Relaxed structures: Au(001) on Na2O(110) (antifluorite structure)

The metal film is strained to fit the substrate, and the learned potential PET-MAD placed it. DFT then relaxed the substrate's upper half and the film's two nearest planes, with the rest of the film rigid.

The interface (32 Au, 30 Na and 15 O atoms), relaxed in r2SCAN+rVV10:
77
Lattice="0 5.4779 0 -11.6203 0 0 0 0 27.789" pbc="T T F"
Na -9.685 1.254 5.5
Na -5.811 1.254 5.5
Na -1.938 1.254 5.5
Na -9.682 4.205 5.503
Na -5.808 4.205 5.503
Na -1.935 4.205 5.503
O -7.747 5.47 5.656
O -3.873 5.47 5.656
O 0 5.47 5.656
O -9.685 2.734 7.404
O -5.812 2.734 7.404
O -1.938 2.734 7.404
Na -7.747 1.364 7.475
Na -3.874 1.364 7.475
Na 0 1.364 7.475
Na -11.617 4.097 7.477
Na -7.744 4.097 7.477
Na -3.871 4.097 7.477
O -7.747 0 9.411
O -3.873 0 9.411
O 0 0 9.411
Na -9.684 1.369 9.411
Na -5.81 1.369 9.411
Na -1.937 1.369 9.411
Na -9.684 4.108 9.41
Na -5.81 4.108 9.41
Na -1.937 4.108 9.41
Na -7.748 1.381 11.321
Na -3.886 1.396 11.346
Na -7.748 4.085 11.326
Na -11.615 1.396 11.355
O -9.701 2.738 11.397
O -5.796 2.739 11.389
O -1.941 2.755 11.404
Na -11.615 4.101 11.363
Na -3.884 4.1 11.353
O -7.743 5.465 13.107
O -3.862 0.017 13.211
O -0.035 0.018 13.224
Na -5.872 1.321 13.344
Na -1.954 1.415 13.339
Na -9.622 1.315 13.355
Na -9.642 4.141 13.369
Na -5.849 4.138 13.358
Na -1.951 4.165 13.358
Au -3.7 0.164 15.407
Au -0.267 0.171 15.417
Au -3.448 2.895 15.758
Au -0.552 2.9 15.773
Au -9.272 2.652 16.001
Au -6.351 2.657 15.98
Au -9.18 5.391 16.005
Au -6.439 5.397 15.963
Au -2 1.007 17.519
Au -10.863 1.266 17.974
Au -4.76 1.267 17.958
Au -2.008 3.814 18.025
Au -10.785 4.025 18.007
Au -4.844 4.029 17.991
Au -7.801 1.266 18.094
Au -7.804 3.995 18.09
Au -9.266 2.597 20.137
Au -6.361 2.597 20.137
Au -3.456 2.597 20.137
Au -0.55 2.597 20.137
Au -9.266 5.336 20.137
Au -6.361 5.336 20.137
Au -3.456 5.336 20.137
Au -0.55 5.336 20.137
Au -10.718 1.228 22.187
Au -7.813 1.228 22.187
Au -4.908 1.228 22.187
Au -2.003 1.228 22.187
Au -10.718 3.967 22.187
Au -7.813 3.967 22.187
Au -4.908 3.967 22.187
Au -2.003 3.967 22.187

The substrate's slab alone (30 Na and 15 O atoms), relaxed in r2SCAN+rVV10:
45
Lattice="0 5.4779 0 -11.6203 0 0 0 0 27.789" pbc="T T F"
Na -9.685 1.254 5.5
Na -5.811 1.254 5.5
Na -1.938 1.254 5.5
Na -9.682 4.205 5.503
Na -5.808 4.205 5.503
Na -1.935 4.205 5.503
O -7.747 5.47 5.656
O -3.873 5.47 5.656
O 0 5.47 5.656
O -9.685 2.734 7.404
O -5.812 2.734 7.404
O -1.938 2.734 7.404
Na -7.747 1.364 7.475
Na -3.874 1.364 7.475
Na 0 1.364 7.475
Na -11.617 4.097 7.477
Na -7.744 4.097 7.477
Na -3.871 4.097 7.477
O -7.747 0 9.41
O -3.873 0 9.41
O 0 0 9.41
Na -9.684 1.369 9.41
Na -5.81 1.369 9.41
Na -1.937 1.369 9.41
Na -9.684 4.108 9.41
Na -5.81 4.108 9.41
Na -1.937 4.108 9.41
Na -7.75 1.373 11.343
Na -3.876 1.373 11.343
Na -0.003 1.373 11.343
Na -11.618 4.107 11.342
Na -7.745 4.107 11.342
Na -3.871 4.107 11.342
O -9.685 2.738 11.414
O -5.811 2.738 11.414
O -1.938 2.738 11.414
O -7.747 5.476 13.166
O -3.874 5.476 13.166
O 0 5.476 13.166
Na -9.684 1.256 13.319
Na -5.811 1.256 13.319
Na -1.938 1.256 13.319
Na -9.681 4.211 13.32
Na -5.807 4.211 13.32
Na -1.934 4.211 13.32

The strained film alone (32 Au atoms), relaxed in r2SCAN+rVV10:
32
Lattice="0 5.4779 0 -11.6203 0 0 0 0 27.789" pbc="T T F"
Au -9.42 1.602 15.447
Au -6.515 1.602 15.447
Au -3.61 1.602 15.447
Au -0.705 1.602 15.447
Au -9.42 4.341 15.447
Au -6.515 4.341 15.447
Au -3.61 4.341 15.447
Au -0.705 4.341 15.447
Au -10.87 0.234 17.566
Au -7.965 0.234 17.566
Au -5.06 0.234 17.566
Au -2.155 0.234 17.566
Au -10.87 2.973 17.566
Au -7.965 2.973 17.566
Au -5.06 2.973 17.566
Au -2.155 2.973 17.566
Au -9.413 1.608 19.701
Au -6.508 1.608 19.701
Au -3.603 1.608 19.701
Au -0.698 1.608 19.701
Au -9.413 4.347 19.701
Au -6.508 4.347 19.701
Au -3.603 4.347 19.701
Au -0.698 4.347 19.701
Au -10.866 0.239 21.751
Au -7.961 0.239 21.751
Au -5.056 0.239 21.751
Au -2.151 0.239 21.751
Au -10.866 2.978 21.751
Au -7.961 2.978 21.751
Au -5.056 2.978 21.751
Au -2.151 2.978 21.751
